Relaxed surfaces of AsIZn2 (I-42d)

Miller indices refer to the conventional cell with roughly a = 6.0 Å, c = 11.9 Å. A slab's termination, or an adsorbate's site, needn't be the most stable one. Unless it was free, the lattice is the bulk crystal's, which may come from another functional.

A (101) slab (6 As, 6 I and 12 Zn atoms), relaxed in r2SCAN+rVV10 with the first 10 atoms held:
24
Lattice="5.9924 0 0 -2.9962 6.6723 0 0 0 29.2819" pbc="T T F"
Zn -1.498 4.837 11.433
I 0 2.636 12.494
Zn 4.056 0.632 13.164
I 2.996 5.299 13.833
Zn 1.498 3.098 14.894
As 2.996 1.29 15.171
Zn -1.06 5.958 15.841
As 0 3.954 16.51
Zn 4.494 2.146 16.788
I 2.996 6.617 17.848
I 0.148 5.274 7.073
I 0.078 1.292 8.391
Zn -1.25 3.594 8.418
Zn 1.515 5.873 9.404
As 2.941 3.994 9.837
Zn 1.967 1.917 10.452
As 0.049 6.607 11.137
Zn 1.126 4.585 18.482
I 3.027 2.602 19.237
Zn 1.413 0.476 20.372
As -0.011 5.317 20.452
Zn -0.343 3.17 21.326
Zn 1.611 6.577 21.54
As 0.317 1.212 22.372

A (110) slab (6 As, 6 I and 12 Zn atoms), relaxed in r2SCAN+rVV10:
24
Lattice="7.3141 0 0 -2.4046 6.9075 0 0 0 25.4928" pbc="T T F"
As 2.591 3.497 6.935
I 7.244 0.04 7.446
Zn 0.652 2.548 7.825
Zn 2.182 5.435 8.157
Zn 3.558 2.273 8.713
I 6.074 3.497 9.518
As 3.572 0.069 9.594
Zn -1.138 6.428 9.823
Zn 2.526 6.459 11.484
I 2.391 3.553 11.628
As 7.238 0.061 11.696
Zn -0.131 2.395 12.061
Zn -1.333 5.849 13.432
As 6.035 3.514 13.797
I 3.593 0.099 13.865
Zn 3.728 3.006 14.009
Zn 0.065 2.975 15.67
As 2.37 3.522 15.899
I 7.276 0.043 15.974
Zn 2.356 5.727 16.78
Zn 3.385 1.981 17.336
Zn -0.55 6.002 17.668
I 6.042 3.494 18.047
As 3.794 0.043 18.558

A (102) slab (10 As, 10 I and 20 Zn atoms), relaxed in r2SCAN+rVV10:
40
Lattice="5.9924 0 0 0 16.9057 0 0 0 23.3509" pbc="T T F"
As 3.049 10.664 6.957
As 3.312 6.332 7.126
I 2.989 14.906 7.328
I 2.96 2.224 7.453
Zn 2.391 8.484 7.509
Zn 1.825 4.8 7.987
Zn 1.462 11.887 8.093
Zn 1.653 0.045 8.159
Zn 4.246 10.914 8.986
Zn 3.857 6.572 9.426
Zn 4.822 14.753 9.394
I 5.96 8.484 9.458
As 5.806 12.615 9.565
As 5.86 16.873 9.64
I 5.903 4.208 9.656
Zn 4.394 1.787 9.932
Zn 1.326 0.236 11.522
As 2.901 6.392 11.6
Zn 1.982 4.216 11.675
I 2.879 10.57 11.699
Zn 0.888 12.668 11.675
I 2.879 14.767 11.652
As 2.901 2.039 11.751
Zn 1.326 8.195 11.829
Zn 4.394 6.644 13.419
I 5.903 4.224 13.695
As 5.86 8.464 13.71
As 5.806 12.722 13.786
Zn 3.857 1.859 13.924
I 5.96 16.853 13.893
Zn 4.822 10.583 13.957
Zn 4.246 14.423 14.365
Zn 1.653 8.386 15.191
Zn 1.462 13.45 15.258
Zn 1.825 3.631 15.364
Zn 2.391 16.853 15.842
I 2.96 6.208 15.898
I 2.989 10.43 16.023
As 3.312 2.099 16.225
As 3.049 14.673 16.394

A (211) slab (8 As, 8 I and 16 Zn atoms), relaxed in r2SCAN+rVV10 with the first 13 atoms held:
32
Lattice="7.3141 0 0 -0.0501 11.1942 0 0 0 24.603" pbc="T T F"
I 7.264 9.59 10.408
Zn 5.895 3.311 10.464
Zn 4.642 10.741 10.544
Zn 3.799 6.274 11.006
As 6.062 5.592 11.062
As 4.859 1.593 11.716
Zn 2.597 2.041 12.234
I 3.607 8.788 12.369
I 2.405 4.79 13.023
Zn 0.985 9.704 13.079
Zn 7.097 5.94 13.159
Zn 6.254 1.474 13.621
As 1.202 0.791 13.677
I 6.104 7.237 7.128
I 5.059 3.075 7.785
Zn 3.806 8.18 8.225
As 3.958 10.524 8.24
Zn 3.03 4.311 8.579
As 2.382 6.471 9.078
Zn 1.9 10.881 9.192
Zn 0.016 6.657 9.37
I 1.258 2.387 9.69
As 7.214 7.991 14.345
I 5.912 4.049 14.967
Zn 5.015 8.294 15.25
Zn 2.586 1.432 15.52
I 4.927 0.003 15.658
Zn 1.722 7.687 15.752
Zn 0.679 3.529 16.277
Zn 3.296 5.083 16.521
As 3.65 7.371 16.96
As 2.586 2.97 17.363
